Relaxed surfaces of NbCuSi (Pnma)

Miller indices refer to the conventional cell with roughly a = 6.2 Å, b = 3.7 Å, c = 7.3 Å. A slab's termination, or an adsorbate's site, needn't be the most stable one. Unless it was free, the lattice is the bulk crystal's, which may come from another functional.

A (210) slab (16 Cu, 16 Nb and 16 Si atoms), relaxed in RPBE:
48
Lattice="7.3705 0 0 0 9.7646 0 0 0 23.4831" pbc="T T F"
Si 6.438 2.493 7.334
Si 4.618 7.376 7.334
Nb 5.015 4.772 7.812
Nb 6.041 9.654 7.812
Cu 4.127 1.961 7.973
Cu 6.929 6.843 7.973
Cu 0.461 4.276 8.178
Cu 3.225 9.159 8.178
Si 2.737 3.75 8.621
Si 0.948 8.632 8.621
Nb 1.162 1.521 8.693
Nb 2.523 6.403 8.693
Si 4.603 0.454 9.814
Si 6.453 5.337 9.814
Nb 6.166 2.679 10.038
Nb 4.89 7.561 10.038
Cu 4.123 4.765 10.431
Cu 6.933 9.647 10.431
Cu 3.193 2.214 10.635
Cu 0.492 7.096 10.635
Nb 1.198 4.282 11.023
Nb 2.487 9.165 11.023
Si 0.956 1.636 11.272
Si 2.729 6.519 11.272
Si 4.641 3.246 12.211
Si 6.415 8.128 12.211
Nb 4.884 0.6 12.46
Nb 6.172 5.482 12.46
Cu 6.878 2.668 12.848
Cu 4.177 7.551 12.848
Cu 0.437 0.118 13.052
Cu 3.248 5 13.052
Nb 2.48 2.204 13.445
Nb 1.205 7.086 13.445
Si 0.917 4.428 13.67
Si 2.768 9.31 13.67
Nb 4.847 3.361 14.791
Nb 6.209 8.244 14.791
Si 6.422 1.132 14.862
Si 4.634 6.015 14.862
Cu 4.146 0.606 15.305
Cu 6.91 5.488 15.305
Cu 0.441 2.921 15.51
Cu 3.244 7.804 15.51
Nb 1.329 0.11 15.671
Nb 2.356 4.993 15.671
Si 2.752 2.389 16.149
Si 0.933 7.271 16.149

A (210) slab with O added as an adsorbate (16 Cu, 16 Nb, 1 O and 16 Si atoms), relaxed in RPBE with the first 24 atoms held:
49
Lattice="7.3705 0 0 0 9.7646 0 0 0 23.4831" pbc="T T F"
Si 6.438 2.493 6.084
Si 4.618 7.376 6.084
Nb 5.015 4.772 6.562
Nb 6.041 9.654 6.562
Cu 4.127 1.961 6.723
Cu 6.929 6.843 6.723
Cu 0.461 4.276 6.928
Cu 3.225 9.159 6.928
Nb 1.162 1.521 7.443
Si 2.737 3.75 7.371
Nb 2.523 6.403 7.443
Si 0.948 8.632 7.371
Si 4.603 0.454 8.564
Si 6.453 5.337 8.564
Nb 6.166 2.679 8.788
Nb 4.89 7.561 8.788
Cu 4.123 4.765 9.181
Cu 6.933 9.647 9.181
Cu 3.193 2.214 9.385
Cu 0.492 7.096 9.385
Nb 1.198 4.282 9.773
Nb 2.487 9.165 9.773
Si 0.956 1.636 10.022
Si 2.729 6.519 10.022
Si 4.642 3.248 10.953
Si 6.413 8.13 10.976
Nb 4.878 0.59 11.204
Nb 6.176 5.476 11.216
Cu 6.879 2.673 11.587
Cu 4.176 7.55 11.628
Cu 0.433 0.117 11.798
Cu 3.254 5.013 11.801
Nb 2.486 2.205 12.176
Nb 1.187 7.091 12.206
Si 0.947 4.42 12.408
Si 2.745 9.315 12.41
Si 6.391 1.156 13.534
Nb 4.82 3.352 13.532
Si 4.653 6.007 13.626
Nb 6.25 8.229 13.61
Cu 4.123 0.601 14.033
Cu 6.902 5.403 14.018
Cu 0.436 2.89 14.233
Cu 3.222 7.782 14.218
Nb 1.263 0.076 14.438
Nb 2.417 4.91 14.438
Si 2.702 2.318 14.895
Si 1.008 7.029 14.939
O 0.076 8.415 15.459

A (210) slab with O added as an adsorbate (16 Cu, 16 Nb, 1 O and 16 Si atoms), relaxed in RPBE with the first 24 atoms held:
49
Lattice="7.3705 0 0 0 9.7646 0 0 0 23.4831" pbc="T T F"
Si 6.438 2.493 6.084
Si 4.618 7.376 6.084
Nb 5.015 4.772 6.562
Nb 6.041 9.654 6.562
Cu 4.127 1.961 6.723
Cu 6.929 6.843 6.723
Cu 0.461 4.276 6.928
Cu 3.225 9.159 6.928
Nb 1.162 1.521 7.443
Si 2.737 3.75 7.371
Nb 2.523 6.403 7.443
Si 0.948 8.632 7.371
Si 4.603 0.454 8.564
Si 6.453 5.337 8.564
Nb 6.166 2.679 8.788
Nb 4.89 7.561 8.788
Cu 4.123 4.765 9.181
Cu 6.933 9.647 9.181
Cu 3.193 2.214 9.385
Cu 0.492 7.096 9.385
Nb 1.198 4.282 9.773
Nb 2.487 9.165 9.773
Si 0.956 1.636 10.022
Si 2.729 6.519 10.022
Si 4.634 3.24 10.968
Si 6.415 8.132 10.956
Nb 4.908 0.593 11.201
Nb 6.172 5.49 11.203
Cu 6.876 2.676 11.596
Cu 4.173 7.547 11.593
Cu 0.46 0.112 11.813
Cu 3.254 4.998 11.8
Nb 1.197 7.076 12.174
Nb 2.466 2.21 12.27
Si 0.924 4.44 12.396
Si 2.769 9.315 12.409
Nb 6.195 8.233 13.522
Si 6.467 1.123 13.62
Nb 4.852 3.334 13.551
Si 4.632 6.004 13.603
Cu 4.194 0.644 13.952
Cu 6.899 5.499 14.036
Cu 0.403 2.996 14.217
Cu 3.233 7.797 14.203
Nb 2.338 5.018 14.424
Nb 1.383 0.132 14.534
Si 0.928 7.277 14.863
Si 2.744 2.532 14.989
O 2.15 1.212 15.955

A (210) slab with O added as an adsorbate (16 Cu, 16 Nb, 1 O and 16 Si atoms), relaxed in RPBE with the first 24 atoms held:
49
Lattice="7.3705 0 0 0 9.7646 0 0 0 23.4831" pbc="T T F"
Si 6.438 2.493 6.084
Si 4.618 7.376 6.084
Nb 5.015 4.772 6.562
Nb 6.041 9.654 6.562
Cu 4.127 1.961 6.723
Cu 6.929 6.843 6.723
Cu 0.461 4.276 6.928
Cu 3.225 9.159 6.928
Nb 1.162 1.521 7.443
Si 2.737 3.75 7.371
Nb 2.523 6.403 7.443
Si 0.948 8.632 7.371
Si 4.603 0.454 8.564
Si 6.453 5.337 8.564
Nb 6.166 2.679 8.788
Nb 4.89 7.561 8.788
Cu 4.123 4.765 9.181
Cu 6.933 9.647 9.181
Cu 3.193 2.214 9.385
Cu 0.492 7.096 9.385
Nb 1.198 4.282 9.773
Nb 2.487 9.165 9.773
Si 0.956 1.636 10.022
Si 2.729 6.519 10.022
Si 4.65 3.255 10.948
Si 6.421 8.141 10.973
Nb 4.908 0.607 11.246
Nb 6.167 5.494 11.208
Cu 6.888 2.648 11.595
Cu 4.161 7.577 11.602
Cu 3.25 5.001 11.799
Cu 0.471 0.116 11.861
Nb 2.491 2.227 12.157
Nb 1.196 7.059 12.163
Si 0.904 4.417 12.405
Si 2.746 9.333 12.451
Nb 4.877 3.356 13.523
Si 6.407 1.117 13.636
Si 4.607 6.021 13.605
Nb 6.165 8.232 13.552
Cu 6.882 5.458 14.038
Cu 4.075 0.643 14.061
Cu 3.206 7.834 14.239
Cu 0.449 2.925 14.254
Nb 2.322 5.024 14.41
Si 0.92 7.232 14.834
Nb 1.232 0.165 14.925
Si 2.806 2.499 14.868
O 0.946 0.372 16.612
